Relaxed structures: Cu9In4 with Al on 6 of 16 In sites

The cell and atoms relaxed within their starting symmetry. The learned potential PET-MAD chose the sites of any additives.

The crystal (Al6Cu36In10), relaxed in r2SCAN:
{"group": "Cm", "cell": {"a": 12.665, "b": 12.577, "c": 8.928, "beta": 90.48}, "sites": [["Al", "2a", 0.0883, 0, 0.9118], ["Al", "2a", 0.2959, 0.5, 0.4451], ["Al", "4b", 0.1743, 0.3782, 0.2041], ["Al", "4b", 0.496, 0.367, 0.1385], ["Cu", "2a", 0.0095, 0.5, 0.1488], ["Cu", "2a", 0.0974, 0.5, 0.4022], ["Cu", "2a", 0.1517, 0, 0.1703], ["Cu", "2a", 0.1678, 0.5, 0.979], ["Cu", "2a", 0.1777, 0.5, 0.6653], ["Cu", "2a", 0.2831, 0, 0.9364], ["Cu", "2a", 0.3357, 0.5, 0.1671], ["Cu", "2a", 0.3389, 0, 0.6618], ["Cu", "2a", 0.4019, 0, 0.3982], ["Cu", "2a", 0.4863, 0.5, 0.3557], ["Cu", "2a", 0.4923, 0, 0.8594], ["Cu", "2a", 0.4987, 0.5, 0.6524], ["Cu", "4b", 0.0026, 0.3988, 0.5998], ["Cu", "4b", 0.0046, 0.3264, 0.3213], ["Cu", "4b", 0.0224, 0.3194, 0.0333], ["Cu", "4b", 0.1543, 0.1877, 0.2952], ["Cu", "4b", 0.1682, 0.174, 0.0064], ["Cu", "4b", 0.1743, 0.1097, 0.7176], ["Cu", "4b", 0.1809, 0.3292, 0.4869], ["Cu", "4b", 0.317, 0.3219, 0.0258], ["Cu", "4b", 0.3181, 0.1767, 0.5034], ["Cu", "4b", 0.3369, 0.3621, 0.6435], ["Cu", "4b", 0.3521, 0.3258, 0.3246], ["Cu", "4b", 0.4951, 0.3347, 0.8444], ["In", "2a", 0.1881, 0, 0.458], ["In", "2a", 0.3566, 0.5, 0.8679], ["In", "4b", 0.0196, 0.1887, 0.5323], ["In", "4b", 0.1494, 0.3203, 0.7965], ["In", "4b", 0.3349, 0.1293, 0.1742], ["In", "4b", 0.3641, 0.1777, 0.8127]]}
